Relaxed point defects in SrS3 (P-421m)

Each is one defect in a periodic cell, named by the atoms that it adds and removes. Nearby atoms may have rearranged, and its site needn't be the most stable one. Unless it was free, the lattice is the bulk crystal's, which may come from another functional.

Sr in place of one S atom (S35Sr13, charge +2), loosely relaxed in r2SCAN:
48
Lattice="6.7517 6.7517 0 -6.7517 6.7517 0 0 0 11.8829" pbc="T T T"
Sr 3.268 10.079 0.025
Sr -0.121 13.193 0.018
Sr 0.376 3.096 0.173
S 0.056 10.101 0.879
S -1.411 2.017 1.899
S 2.054 7.992 2.022
S -4.627 8.068 2.048
S -1.208 8.874 1.974
S 1.245 11.381 1.98
S 4.601 5.413 2.084
S -2.116 5.494 2.079
S 1.443 4.906 2.209
S 2.865 6.274 2.758
S -3.368 6.783 3.124
Sr -0.033 0.169 3.966
Sr -3.286 3.357 3.975
Sr -0.169 6.796 4.116
Sr -3.343 9.985 4.105
S -0.006 3.404 4.786
S -0.02 10.132 4.771
S 1.238 11.413 5.796
S -1.246 2.177 5.918
S 1.244 4.647 5.887
S 4.605 5.548 5.976
S 2.134 8.013 5.979
S -1.235 8.923 5.953
S -2.165 5.536 6.105
S -4.638 8.013 6.104
S 3.365 6.773 7.092
S -3.399 6.777 7.213
Sr 3.36 3.425 7.891
Sr 0.023 6.776 7.889
Sr 3.307 10.154 7.882
Sr -0.02 13.475 7.875
S 0.011 3.433 8.641
S 0.047 10.188 8.661
S -1.204 8.901 9.716
S -1.232 2.197 9.792
S 1.239 4.694 9.805
S 1.255 11.402 9.823
S 4.604 5.521 9.917
S 2.145 8.015 9.956
S -2.141 5.551 10.177
S -4.634 8.044 10.223
S 3.349 6.733 11.05
S -3.365 6.78 11.323
Sr -0.019 7.015 11.823
Sr -2.899 10.084 11.809

Sr in place of one S atom (S35Sr13, charge -2), relaxed in r2SCAN:
48
Lattice="6.7517 6.7517 0 -6.7517 6.7517 0 0 0 11.8829" pbc="T T T"
Sr 0.012 6.923 0.091
Sr -3.212 10.084 0.097
Sr 3.199 10.132 0.078
Sr 0.028 13.328 0.108
S 0.007 10.115 0.881
S -1.351 2.014 1.775
S 1.362 4.711 1.776
S -1.234 8.874 1.986
S 1.248 11.354 1.991
S -2.108 5.483 2.125
S 4.621 5.503 2.211
S -4.617 7.989 2.153
S 2.141 7.985 2.21
S -3.362 6.728 3.229
S 3.382 6.743 3.305
Sr -0.093 0.145 3.911
Sr -3.228 3.289 3.883
Sr 3.247 3.459 3.903
Sr 0.099 6.579 3.89
S 0.014 3.37 4.644
S 0.008 10.125 4.722
S -1.232 2.151 5.796
S 1.248 4.6 5.808
S -1.255 8.882 5.797
S 1.243 11.396 5.799
S -2.122 5.506 6.057
S 4.632 5.515 6.11
S -4.601 7.988 6.092
S 2.125 8.005 6.068
S -3.354 6.736 7.177
S 3.365 6.76 7.182
Sr -3.448 3.484 7.9
Sr -0.092 6.814 7.913
Sr -6.641 6.762 7.975
Sr -3.351 10.04 7.952
S -0.025 3.393 8.297
S -0.01 10.127 8.77
S -1.318 2.136 9.375
S 1.245 4.672 9.381
S -1.313 8.817 9.841
S 1.309 11.444 9.842
S 4.618 5.513 10.028
S 2.117 8.006 10.003
S -1.783 5.167 10.368
S -5.024 8.375 10.393
S -3.347 6.681 10.781
S 3.347 6.747 11.117
Sr -0.016 3.383 11.718

Sr in place of one S atom (S35Sr13, charge -4), loosely relaxed in r2SCAN:
48
Lattice="6.7517 6.7517 0 -6.7517 6.7517 0 0 0 11.8829" pbc="T T T"
Sr 0.042 6.848 0.025
Sr 3.273 10.137 0.018
Sr -3.277 10.16 0.051
Sr -0.021 13.397 0.057
S 0.007 10.123 0.818
S -1.305 2.07 1.768
S 1.311 4.67 1.769
S -1.241 8.875 1.91
S 1.246 11.362 1.934
S -2.091 5.473 2.136
S 4.623 5.508 2.211
S -4.615 7.995 2.158
S 2.137 7.994 2.195
S -3.359 6.725 3.225
S 3.375 6.751 3.293
Sr -0.098 0.164 3.905
Sr -3.219 3.281 3.876
Sr 3.243 3.466 3.901
Sr 0.102 6.592 3.884
S 0.011 3.375 4.656
S -0.009 10.108 4.676
S 1.238 11.379 5.745
S -1.243 2.141 5.798
S 1.257 4.619 5.791
S -1.261 8.867 5.765
S 4.635 5.494 6.05
S 2.109 8.009 6.013
S -2.132 5.495 6.057
S -4.624 7.976 6.086
S 3.318 6.711 7.094
S -3.373 6.724 7.177
Sr 0.039 0.122 8.027
Sr 3.195 3.303 8.026
Sr -3.313 3.417 7.955
Sr -0.057 6.628 7.964
S 0.044 3.466 8.701
S 0.004 10.138 8.711
S -1.604 1.827 9.472
S 1.572 4.995 9.56
S -1.298 8.836 9.778
S 1.314 11.447 9.801
S 2.115 8.04 10.146
S -1.794 5.177 10.246
S 4.638 5.502 10.15
S -4.978 8.348 10.384
S -3.31 6.651 10.851
S 3.374 6.77 11.22
Sr -0.02 3.376 11.478

Sr in place of one S atom (S35Sr13, charge +1, atomic moments summing to 0.6 μB), loosely relaxed in r2SCAN:
48
Lattice="6.7517 6.7517 0 -6.7517 6.7517 0 0 0 11.8829" pbc="T T T"
Sr 3.224 10.021 0.066
Sr -0.19 13.184 0.077
Sr 0.353 3.122 0.239
S 0.034 10.091 0.823
S -1.47 1.943 1.912
S -1.221 8.85 1.919
S 1.25 11.356 1.913
S 1.543 4.974 2.103
S 4.806 5.204 2.144
S -2.117 5.49 2.107
S -4.644 8.046 2.092
S 1.868 8.178 2.114
S 2.978 6.406 2.578
S -3.36 6.78 3.163
Sr -0.078 0.092 3.933
Sr -3.324 3.33 3.943
Sr -0.046 6.814 4.048
Sr -3.338 10.073 4.042
S 0.002 3.404 4.757
S -0.012 10.128 4.781
S 1.241 11.407 5.817
S -1.243 2.174 5.887
S 1.244 4.643 5.873
S -1.242 8.912 5.932
S 4.598 5.55 6.02
S 2.15 8.014 6.023
S -2.15 5.544 6.086
S -4.636 8.009 6.089
S -3.391 6.777 7.198
S 3.369 6.773 7.153
Sr -3.421 3.435 7.888
Sr 3.355 3.398 7.891
Sr 6.741 6.744 7.884
Sr 0.003 6.775 7.89
S 0 3.426 8.627
S 0.032 10.182 8.66
S -1.216 8.906 9.735
S -1.235 2.2 9.795
S 1.225 4.674 9.798
S 1.241 11.403 9.82
S 4.589 5.523 9.903
S 2.142 8.016 9.927
S -2.143 5.55 10.215
S -4.645 8.043 10.258
S 3.336 6.735 11.036
S -3.372 6.779 11.36
Sr 0.045 7.004 11.874
Sr -2.95 10.139 11.873

Sr in place of one S atom (S35Sr13, charge -1, atomic moments summing to 0.6 μB), loosely relaxed in r2SCAN:
48
Lattice="6.7517 6.7517 0 -6.7517 6.7517 0 0 0 11.8829" pbc="T T T"
Sr 0.068 6.929 0.098
Sr -3.182 10.143 0.095
Sr 3.189 10.075 0.088
Sr -0.039 13.299 0.104
S 0.01 10.113 0.895
S -1.362 1.997 1.749
S 1.378 4.725 1.758
S -1.234 8.869 1.989
S 1.25 11.359 1.993
S -2.091 5.472 2.135
S -4.619 7.988 2.124
S 4.622 5.497 2.21
S 2.14 7.986 2.206
S -3.364 6.727 3.216
S 3.38 6.741 3.299
Sr -0.08 0.14 3.909
Sr -3.238 3.298 3.892
Sr 3.25 3.439 3.904
Sr 0.091 6.595 3.901
S 0.014 3.372 4.672
S 0.007 10.125 4.723
S -1.233 2.151 5.814
S 1.248 4.604 5.826
S -1.257 8.888 5.804
S 1.24 11.394 5.806
S 2.13 8.005 6.044
S -2.135 5.521 6.072
S 4.625 5.516 6.077
S -4.604 7.983 6.088
S -3.365 6.745 7.201
S 3.367 6.759 7.161
Sr -3.459 3.459 7.869
Sr -6.684 6.74 7.928
Sr -0.062 6.836 7.88
Sr -3.351 10.068 7.914
S -0.032 3.405 8.325
S -0.008 10.132 8.704
S -1.311 2.146 9.423
S 1.232 4.674 9.433
S -1.255 8.883 9.825
S 1.242 11.383 9.828
S 4.61 5.517 9.996
S 2.122 8.008 9.975
S -1.915 5.299 10.302
S -4.886 8.247 10.279
S 3.345 6.749 11.09
S -3.322 6.672 11.186
Sr 0.011 3.361 11.702

Sr in place of one S atom (S35Sr13, charge -3, atomic moments summing to 0.7 μB), loosely relaxed in r2SCAN:
48
Lattice="6.7517 6.7517 0 -6.7517 6.7517 0 0 0 11.8829" pbc="T T T"
Sr 3.247 10.007 0.024
Sr 6.627 6.638 0.069
Sr -0.109 6.899 0.063
Sr -3.233 10.041 0.072
S 0.001 10.122 0.844
S -1.32 2.053 1.811
S 1.34 4.696 1.767
S 1.255 11.375 1.912
S -1.235 8.89 1.977
S -2.1 5.458 2.132
S 4.619 5.511 2.227
S -4.622 7.982 2.159
S 2.134 7.992 2.207
S -3.353 6.726 3.224
S 3.375 6.757 3.308
Sr -0.085 0.139 3.937
Sr -3.232 3.283 3.891
Sr 3.263 3.447 3.879
Sr 0.091 6.598 3.862
S 0.04 3.397 4.644
S 0.03 10.138 4.708
S 1.306 4.656 5.718
S -1.198 2.184 5.849
S -1.242 8.885 5.77
S 1.262 11.394 5.796
S 2.136 8.023 6.049
S -2.121 5.498 6.053
S 4.656 5.534 6.102
S -4.604 7.987 6.085
S -3.35 6.736 7.167
S 3.398 6.797 7.154
Sr -0.064 6.747 7.905
Sr -3.309 3.41 7.966
Sr -3.41 10.044 7.964
Sr 0.075 0.244 8.097
S 0.176 3.592 8.344
S -0.006 10.134 8.712
S 1.398 4.809 9.443
S -1.609 1.889 9.73
S -1.308 8.81 9.797
S 1.276 11.422 9.798
S 4.563 5.445 10.059
S 2.02 7.938 10.065
S -1.8 5.152 10.247
S -5.019 8.364 10.385
S -3.188 6.68 10.796
S 3.226 6.619 11.141
Sr -0.015 3.387 11.604

S in place of one Sr atom (S37Sr11, charge +2, atomic moments summing to 1.3 μB), relaxed in r2SCAN:
48
Lattice="6.7517 6.7517 0 -6.7517 6.7517 0 0 0 11.8829" pbc="T T T"
Sr 3.28 3.318 0.095
Sr -3.298 3.355 0.12
Sr -0.034 6.749 0.051
S -0.037 3.339 0.839
S -0.015 10.155 0.871
S -1.246 2.127 1.934
S 1.186 4.619 1.893
S -1.25 8.909 1.913
S 1.297 11.289 1.915
S 4.496 5.439 2.07
S -2.127 5.526 2.109
S -4.565 8.001 2.092
S 2.103 7.961 2.103
S 3.327 6.7 3.201
S -3.356 6.769 3.221
Sr -0.005 13.44 3.67
Sr 3.327 3.362 4
Sr -0.009 6.745 4.024
Sr 3.382 10.102 3.987
S 0.02 3.384 4.723
S -0.004 10.098 4.732
S -1.234 2.124 5.787
S 1.25 11.346 5.811
S 1.207 4.614 5.893
S -1.226 8.891 5.889
S 4.584 5.478 5.999
S -4.575 8 5.987
S -2.143 5.496 6.096
S 2.134 7.977 6.105
S 3.396 6.714 7.165
S -3.399 6.755 7.156
Sr 0.011 0.015 7.55
Sr 3.362 3.361 7.818
Sr -0.015 6.74 7.922
Sr 3.393 10.095 7.864
S 0.04 3.32 8.743
S -0.046 10.199 8.792
S 1.294 4.573 9.816
S -1.328 8.93 9.803
S -1.204 2.168 9.869
S -2.171 5.46 10.024
S 1.086 11.378 9.999
S -4.626 7.879 10.056
S 2.151 8.054 10.061
S 4.62 5.634 10.161
S -0.075 13.415 10.418
S -3.393 6.685 11.147
S 3.346 6.821 11.222

S in place of one Sr atom (S37Sr11, charge +4), loosely relaxed in r2SCAN:
48
Lattice="6.7517 6.7517 0 -6.7517 6.7517 0 0 0 11.8829" pbc="T T T"
Sr 0.023 6.798 0.038
Sr 3.307 3.307 0.052
Sr -3.3 3.38 0.138
S -0.097 3.315 0.874
S 0.047 10.304 0.887
S 1.163 4.54 1.897
S -1.185 9.051 1.896
S -1.256 2.061 1.954
S 1.376 11.38 1.964
S 4.385 5.402 2.076
S -2.018 5.588 2.089
S -4.463 8.046 2.106
S 2.081 7.983 2.052
S 3.284 6.727 3.153
S -3.291 6.77 3.194
Sr 0.013 13.445 3.715
Sr -3.352 3.397 4.003
Sr 0.023 6.81 4.046
Sr -3.405 10.087 4.06
S 0.027 3.361 4.728
S 0.022 10.154 4.74
S -1.242 2.138 5.793
S 1.264 11.39 5.831
S 1.196 4.61 5.88
S -1.199 8.943 5.889
S 4.564 5.514 5.972
S -4.566 7.996 6.036
S -2.104 5.546 6.121
S 2.149 8.021 6.108
S 3.391 6.737 7.155
S -3.37 6.774 7.194
Sr 6.705 6.772 7.592
Sr 3.379 3.422 7.805
Sr -3.337 3.397 7.859
Sr 0.018 6.786 7.92
S 0.032 3.286 8.751
S -0.054 10.23 8.791
S 1.276 4.533 9.811
S -1.303 8.96 9.826
S -1.154 2.104 9.875
S 1.132 11.395 9.935
S 2.242 8.072 10.033
S -2.166 5.482 10.054
S 4.576 5.552 10.1
S -4.747 7.753 10.123
S 0.069 13.403 10.547
S -3.392 6.662 11.198
S 3.388 6.793 11.154

S in place of one Sr atom (S37Sr11, charge -2), loosely relaxed in r2SCAN:
48
Lattice="6.7517 6.7517 0 -6.7517 6.7517 0 0 0 11.8829" pbc="T T T"
Sr -0.027 6.87 0.052
Sr -3.544 9.926 0.137
S -0.046 3.327 0.799
S -0.086 10.133 0.852
S -1.296 2.135 1.919
S 1.158 4.649 1.873
S 1.284 11.268 1.89
S -1.273 8.832 1.98
S 4.492 5.418 2.098
S -2.158 5.537 2.097
S -4.646 7.975 2.217
S 2.116 8.007 2.241
S 3.32 6.652 3.272
S -3.364 6.754 3.278
Sr -0.089 13.384 3.737
Sr -3.345 3.399 3.901
Sr 3.338 3.368 4
Sr -0.027 6.757 3.983
S 0.063 3.426 4.674
S 0.004 10.125 4.695
S -1.139 2.096 5.727
S 1.264 4.662 5.838
S -1.253 8.926 5.845
S 1.271 11.377 5.761
S -2.081 5.526 6.048
S 2.15 7.993 6.041
S -4.586 7.996 6.077
S 4.658 5.53 6.16
S -3.313 6.773 7.166
S 3.373 6.781 7.204
Sr -3.14 3.25 7.768
Sr 3.315 3.388 7.957
Sr -0.019 6.887 7.98
Sr -6.599 6.667 8.064
S 0.037 3.51 8.586
S 0.127 10.13 8.571
S 1.634 11.179 9.513
S -1.158 2.213 9.661
S 1.221 4.721 9.804
S -1.215 9.041 9.751
S -4.564 8.054 9.921
S -2.055 5.626 10.07
S 2.095 8.106 10.054
S 4.321 5.432 10.296
S -0.603 12.717 10.794
S -3.421 6.815 11.102
S 3.023 6.768 11.302
Sr -3.306 3.4 11.842

S in place of one Sr atom (S37Sr11, charge -4), loosely relaxed in r2SCAN:
48
Lattice="6.7517 6.7517 0 -6.7517 6.7517 0 0 0 11.8829" pbc="T T T"
S -6.49 6.897 0.213
S -0.082 3.435 0.776
S 0.078 10.114 0.758
S -1.164 8.769 1.756
S -1.416 2.347 1.895
S 1.203 4.667 1.855
S 4.569 5.353 2.006
S 1.402 11.075 2.005
S -2.194 5.609 2.166
S 2.218 7.895 2.223
S -4.435 8.314 2.447
S 3.45 6.58 3.248
Sr -6.701 6.75 3.318
S -3.317 6.868 3.398
Sr 0.006 6.755 3.947
Sr -3.332 3.353 3.971
Sr -3.191 10.28 4.094
S 0.031 3.394 4.682
S 0.001 10.071 4.686
S -1.194 2.108 5.746
S 1.203 11.435 5.691
S 1.278 4.628 5.813
S -1.202 8.853 5.862
S -2.082 5.524 5.992
S -4.604 7.967 6.121
S 2.19 8.014 6.073
S 4.663 5.514 6.159
S -3.316 6.742 7.212
S 3.364 6.744 7.223
Sr -3.287 3.606 7.945
Sr -0.036 6.635 7.998
Sr -3.309 10.071 7.962
Sr 6.687 6.749 8.124
S -0.014 3.377 8.542
S 0.046 10.071 8.586
S -1.314 2.225 9.637
S 1.279 4.529 9.693
S -4.628 7.992 9.722
S -1.19 8.813 9.724
S 1.26 11.329 9.693
S 4.515 5.358 9.975
S -1.979 5.62 9.967
S 2.164 7.975 10.02
S 3.39 6.676 11.095
S -4.582 6.842 11.455
Sr -3.277 3.724 11.719
Sr 0.036 6.667 11.766
Sr -3.577 9.864 11.827

S in place of one Sr atom (S37Sr11, charge +3, atomic moments summing to 0.6 μB), loosely relaxed in r2SCAN:
48
Lattice="6.7517 6.7517 0 -6.7517 6.7517 0 0 0 11.8829" pbc="T T T"
Sr -0.043 6.76 0.014
Sr 3.303 3.335 0.064
Sr -3.318 3.354 0.106
S -0.055 3.3 0.845
S 0.007 10.167 0.849
S -1.286 2.127 1.949
S 1.149 4.592 1.883
S -1.23 8.933 1.9
S 1.305 11.294 1.916
S 4.498 5.428 2.08
S -2.106 5.567 2.105
S 2.099 7.925 2.1
S -4.541 8.019 2.087
S 3.326 6.686 3.191
S -3.362 6.772 3.203
Sr -0.005 13.443 3.703
Sr 3.344 3.363 4.036
Sr 3.385 10.106 4.008
Sr -0.009 6.753 4.057
S 0.008 3.375 4.727
S 0.002 10.104 4.736
S -1.237 2.115 5.794
S 1.257 11.348 5.813
S 1.196 4.606 5.892
S -1.22 8.899 5.892
S 4.59 5.49 5.997
S -4.564 7.999 5.991
S -2.146 5.499 6.103
S 2.133 7.966 6.101
S 3.393 6.71 7.164
S -3.395 6.76 7.158
Sr -6.729 6.759 7.564
Sr 3.368 3.381 7.808
Sr -0.013 6.745 7.916
Sr 3.388 10.084 7.861
S 0.03 3.295 8.75
S -0.045 10.213 8.788
S 1.276 4.554 9.812
S -1.322 8.948 9.801
S -1.201 2.138 9.87
S -2.2 5.461 10.025
S -4.643 7.878 10.049
S 1.086 11.398 9.979
S 2.167 8.036 10.061
S 4.648 5.643 10.152
S 6.681 6.682 10.47
S -3.414 6.691 11.137
S 3.358 6.805 11.212

S in place of one Sr atom (S37Sr11, charge +1, atomic moments summing to 0.6 μB), loosely relaxed in r2SCAN:
48
Lattice="6.7517 6.7517 0 -6.7517 6.7517 0 0 0 11.8829" pbc="T T T"
Sr 3.284 3.317 0.115
Sr -3.292 3.369 0.136
Sr -0.016 6.74 0.068
S -0.005 3.342 0.83
S -0.019 10.139 0.844
S -1.249 2.148 1.944
S 1.199 4.648 1.909
S -1.238 8.877 1.923
S 1.3 11.278 1.914
S 4.507 5.441 2.064
S -2.132 5.537 2.128
S -4.587 8 2.082
S 2.117 7.964 2.123
S 3.341 6.693 3.207
S -3.369 6.786 3.22
Sr -0.013 13.442 3.624
Sr 3.327 3.367 3.972
Sr -0.004 6.746 4.01
Sr 3.38 10.11 3.959
S 0.018 3.4 4.721
S -0.007 10.091 4.735
S -1.241 2.139 5.788
S 1.251 11.34 5.818
S 1.213 4.623 5.901
S -1.227 8.881 5.898
S 4.581 5.469 6.003
S -4.582 8.011 5.973
S -2.152 5.504 6.096
S 2.141 7.976 6.103
S 3.397 6.712 7.169
S -3.411 6.766 7.152
Sr 0.004 0.014 7.53
Sr -3.395 10.103 7.838
Sr -0.012 6.736 7.943
Sr 3.393 10.098 7.886
S 0.032 3.33 8.74
S -0.036 10.18 8.792
S 1.299 4.583 9.805
S -1.327 8.919 9.805
S -1.211 2.167 9.869
S -2.157 5.47 10.02
S 1.083 11.356 10.019
S 4.594 5.613 10.147
S -4.625 7.883 10.064
S 2.145 8.052 10.061
S -0.083 13.406 10.385
S -3.384 6.69 11.157
S 3.33 6.803 11.222

S in place of one Sr atom (S37Sr11, charge -1, atomic moments summing to 0.6 μB), loosely relaxed in r2SCAN:
48
Lattice="6.7517 6.7517 0 -6.7517 6.7517 0 0 0 11.8829" pbc="T T T"
Sr -3.307 3.417 0.001
Sr 3.178 3.207 0.105
Sr -0.084 6.809 0.057
S -0.048 3.327 0.807
S 0.014 10.194 0.785
S -1.297 2.138 1.927
S 1.149 4.649 1.886
S -1.251 8.933 1.864
S 1.304 11.325 1.9
S 4.486 5.44 2.104
S -2.137 5.557 2.112
S -4.624 8.005 2.19
S 2.101 8.019 2.208
S 3.306 6.682 3.26
S -3.35 6.787 3.266
Sr -0.069 13.414 3.733
Sr -3.327 3.396 3.917
Sr 3.314 3.398 3.985
Sr -0.022 6.771 3.976
S 0.048 3.413 4.703
S -0.003 10.139 4.687
S -1.145 2.072 5.749
S -1.263 8.928 5.819
S 1.274 11.369 5.761
S 1.244 4.647 5.875
S -4.587 7.977 6.049
S 2.134 8.007 6.032
S -2.077 5.519 6.063
S 4.64 5.533 6.17
S -3.323 6.764 7.162
S 3.348 6.794 7.196
Sr -3.148 3.245 7.784
Sr -3.414 10.065 7.908
Sr -6.533 6.621 7.983
Sr -0.019 6.9 7.965
S 0.047 3.364 8.63
S 0.086 10.123 8.601
S 1.597 11.161 9.549
S -1.172 2.125 9.721
S 1.229 4.634 9.78
S -1.244 9.041 9.795
S -4.553 7.994 9.938
S -2.054 5.569 10.02
S 2.069 8.067 10.116
S 4.361 5.59 10.224
S -0.618 12.845 10.89
S -3.388 6.758 11.095
S 3.033 6.778 11.371

S in place of one Sr atom (S37Sr11, charge -3, atomic moments summing to 0.6 μB), loosely relaxed in r2SCAN:
48
Lattice="6.7517 6.7517 0 -6.7517 6.7517 0 0 0 11.8829" pbc="T T T"
S -6.529 6.854 0.042
S 0.007 3.368 0.799
S 0.107 10.133 0.776
S -1.197 8.835 1.766
S -1.278 2.236 1.94
S 1.243 4.661 1.865
S 1.399 11.157 2.008
S 4.632 5.446 2.088
S 2.185 7.91 2.14
S -2.167 5.555 2.159
S -4.444 8.193 2.412
S 3.417 6.663 3.246
S -3.281 6.816 3.399
Sr -6.658 6.725 3.66
Sr 3.49 3.519 4.034
Sr -0.003 6.778 3.954
Sr 3.42 10.044 3.953
S 0.064 3.401 4.697
S -0.003 10.071 4.692
S 1.235 11.371 5.737
S -1.163 2.107 5.758
S 1.277 4.659 5.828
S -1.249 8.869 5.835
S -2.094 5.491 5.989
S 4.684 5.54 6.08
S -4.591 7.973 6.092
S 2.159 8.007 6.081
S -3.331 6.709 7.175
S 3.389 6.75 7.177
Sr 3.41 3.428 7.919
Sr -3.254 3.53 7.939
Sr -0.158 6.659 8.033
Sr -0.013 13.475 8.057
S -0.019 3.42 8.538
S -0.004 10.034 8.596
S -1.248 2.188 9.623
S -4.615 8.069 9.643
S 1.288 11.246 9.643
S 1.233 4.595 9.707
S -1.263 8.85 9.775
S 4.57 5.417 9.922
S 2.127 7.931 10.044
S -2.126 5.533 10.05
S 3.419 6.676 11.086
S -4.669 7.052 11.404
Sr 3.323 3.393 11.84
Sr -3.264 3.469 11.773
Sr -0.084 6.619 11.81
